Relaxed surfaces of KAg9Al2 (I41/amd)

Miller indices refer to the conventional cell with roughly a = 11.3 Å, c = 7.3 Å. A slab's termination, or an adsorbate's site, needn't be the most stable one. Unless it was free, the lattice is the bulk crystal's, which may come from another functional.

A (312) slab (90 Ag, 20 Al and 10 K atoms), relaxed in r2SCAN with the first 40 atoms held:
120
Lattice="8.7723 0 0 2.7864 20.7246 0 0 0 28.2799" pbc="T T F"
Ag 6.907 3.724 11.943
Ag 10.157 12.349 11.89
Ag 2.873 14.981 11.871
Ag 4.3 4.805 12.097
Ag 4.291 12.55 12.133
Ag 8.378 10.329 12.512
Ag 6.803 18.261 12.774
Al 2.141 6.232 12.868
Al 6.528 6.232 12.868
Ag 9.038 14.927 12.961
Ag 4.677 2.134 13.223
Ag 8.755 7.659 13.639
Ag 2.778 20.638 13.603
Ag 2.898 0.114 13.846
Ag 6.149 8.74 13.793
Ag 4.196 18.208 13.865
Ag 6.07 11.558 13.999
Al 7.276 2.101 14.14
Ag 8.721 4.692 14.14
K 2.838 9.873 14.14
Al 8.669 12.464 14.14
K 5.728 15.054 14.14
Ag 8.617 20.235 14.14
Ag 2.496 13.37 14.281
Ag 2.882 4.089 14.434
Ag 4.369 6.72 14.415
Ag 2.417 16.188 14.487
Ag 8.583 17.269 14.641
Ag 5.787 4.289 14.677
Ag 1.102 2.069 15.056
Ag 8.3 10 15.318
Al 6.424 18.696 15.412
Al 10.81 18.696 15.412
Ag 1.762 6.667 15.505
Ag 8.96 14.598 15.767
Ag 4.275 12.378 16.147
Ag 4.266 20.123 16.183
Ag 7.645 0.479 16.337
Ag 5.693 9.947 16.409
Ag 7.181 12.578 16.39
Al 4.926 1.837 8.019
Ag 3.408 10.662 7.998
Ag 10.486 18.54 8.359
Ag 5.655 16.446 8.598
Ag 2.788 3.267 8.681
K 5.755 5.615 8.661
K 8.688 10.805 8.744
Ag 8.648 16.551 8.746
Ag 7.202 14.095 8.914
Ag 9.081 4.372 9.047
Ag 9.16 7.225 9.016
Al 2.857 8.27 9.093
Al 4.231 18.624 9.07
Ag 2.955 0.393 9.209
Ag 7.229 2.399 9.241
Ag 2.789 16.064 9.202
Ag 5.354 9.141 9.259
Ag 8.749 20.527 9.266
Ag 0.049 0.115 9.52
Ag 5.412 12.009 9.477
Ag 2.78 13.097 9.493
Ag 6.883 18.569 9.887
Ag 2.556 5.768 10.113
Al 9.436 14.488 10.244
Al 4.975 14.498 10.291
Ag 4.681 2.499 10.513
Ag 3.12 10.428 10.751
Ag 7.253 8.16 10.986
Ag 7.254 15.933 11.146
Ag 1.394 8.399 11.348
Ag 4.657 17.002 11.325
Ag 8.695 5.769 11.406
Ag 4.56 19.815 11.479
K 1.428 2.549 11.648
Ag 4.314 7.72 11.587
Al 5.807 10.367 11.592
Ag 7.263 12.916 11.594
K 10.099 18.133 11.604
Al 7.23 20.67 11.586
Ag 6.985 0.898 11.702
Ag 7.554 3.315 16.538
K 4.323 1.603 16.609
Al 1.355 4.269 16.688
K 7.265 6.802 16.679
Ag 10.077 12.004 16.682
Al 2.762 14.556 16.687
Ag 4.228 17.162 16.675
Ag 4.029 5.116 16.803
Ag 7.157 16.51 16.921
Ag 8.641 19.157 16.905
Ag 3.921 7.923 16.953
Ag 1.321 8.979 17.131
Ag 10.081 16.753 17.281
Ag 5.44 14.48 17.537
Ag 0.936 1.828 17.859
Al 3.605 10.418 17.991
Al 7.913 10.429 18.04
Ag 5.979 19.014 18.132
Ag 1.739 6.309 18.423
Ag 5.784 4.175 18.795
Ag 5.795 11.827 18.791
Ag 3.155 12.904 18.801
Ag 7.114 1.733 18.859
Ag 2.878 3.679 19.02
Ag 8.636 4.309 18.954
Ag 3.186 15.763 19.033
Ag 5.81 8.88 19.089
Al 4.392 6.343 19.197
Al 5.689 16.591 19.206
Ag 8.194 17.589 19.27
Ag 2.79 0.734 19.439
Ag 10.155 10.832 19.362
Ag 8.138 20.39 19.374
Ag 8.746 8.392 19.549
K 8.648 14.074 19.552
K 2.729 19.27 19.554
Ag 2.93 8.474 19.683
Ag 6.947 6.401 19.906
Al 4.838 2.145 20.057
Ag 5.132 14.236 20.303

A (111) slab (72 Ag, 16 Al and 8 K atoms), relaxed in r2SCAN with the first 38 atoms held:
96
Lattice="13.4224 0 0 -3.9121 12.8396 0 0 0 26.9598" pbc="T T F"
Ag 0.427 6.328 11.311
Ag 6.937 10.532 11.341
Ag 9.769 4.379 11.835
Ag 7.138 5.412 11.806
K -0.489 2.848 11.906
Ag 4.266 9.267 11.906
Ag 1.898 0.267 11.976
Ag -0.259 10.891 12.006
Ag 2.573 4.738 12.5
Ag 4.698 12.191 12.471
Al -1.956 6.42 12.577
Al 4.755 6.42 12.577
Ag 4.813 0.648 12.682
Ag 6.937 8.101 12.653
Ag 9.769 1.948 13.147
Ag 5.244 3.572 13.247
K 9.999 9.992 13.247
Ag 7.612 12.573 13.177
Ag 2.372 7.427 13.348
Ag -0.259 8.46 13.318
Ag 2.573 2.307 13.812
Ag 9.083 6.512 13.842
Al 8.111 3.934 13.918
Al 6.155 10.354 13.918
Ag 7.138 1.357 13.995
Ag 0.226 5.561 14.024
Ag 0.427 0.442 14.489
Ag -0.854 12.248 14.519
Ag 10.977 4.297 14.589
K 2.31 10.716 14.589
Ag 6.453 5.92 14.689
Ag 4.698 8.136 14.66
Ag -2.014 7.22 15.154
Ag 5.372 12.607 15.184
Al 4.755 1.449 15.26
Al 11.466 1.449 15.26
Ag 0.226 3.13 15.337
Ag 7.612 8.517 15.366
K 0.567 7.097 7.737
Ag 9.753 11.985 7.944
Ag -2.053 9.646 7.974
Al 12.151 1.163 8.706
Ag 3.911 2.722 8.723
Ag -0.331 3.604 8.697
Al 10.15 7.494 8.689
Ag 7.08 11.566 8.7
K 6.2 7.796 8.901
Ag 0.376 10.368 9.196
Ag 1.414 1.427 9.348
Ag 3.038 9.505 9.256
Ag 10.481 3.097 9.426
Ag 8.758 5.335 9.387
Ag 9.098 9.726 9.677
Ag 1.993 4.448 9.755
Ag 11.565 5.647 9.908
Al 4.785 11.275 9.938
Al -1.991 11.396 9.9
Ag 4.04 0.229 9.956
K 7.178 2.075 10.179
Ag 4.774 4.704 10.517
Ag 3.077 6.984 10.496
Ag 10.313 0.645 10.641
Ag -1.456 8.511 10.639
Ag 9.06 12.38 10.79
Ag 2.361 11.615 11.062
Al 3.391 2.487 11.244
Ag 9.273 7.401 11.198
Al 1.397 8.933 11.229
Ag 0.947 7.661 15.768
Ag -0.882 9.804 15.751
Ag 7.972 11.455 15.899
Ag 9.112 2.474 15.986
Ag 6.457 3.438 15.965
K 3.349 4.996 16.057
Ag 2.36 1.515 16.591
Al -0.58 5.405 16.585
Ag 5.311 10.214 16.588
Al -2.532 11.79 16.575
Ag 6.983 0.686 16.743
Ag 9.929 9.13 16.74
Ag 0.391 12.135 17.145
Ag 5.842 7.425 17.175
Ag 3.23 8.352 17.191
Ag -0.275 0.921 17.328
Ag 11.478 3.204 17.3
K 8.922 5.726 17.64
Ag 4.766 2.116 17.773
Al 7.501 9.413 17.844
Ag 2.925 11.041 17.837
Ag -1.293 7.728 17.855
Al 0.882 9.401 17.892
Ag 0.894 3.559 18.03
Ag 1.235 6.559 18.307
Ag 9.23 11.217 18.532
Ag -1.468 10.415 18.559
Ag -1.15 5.213 19.085
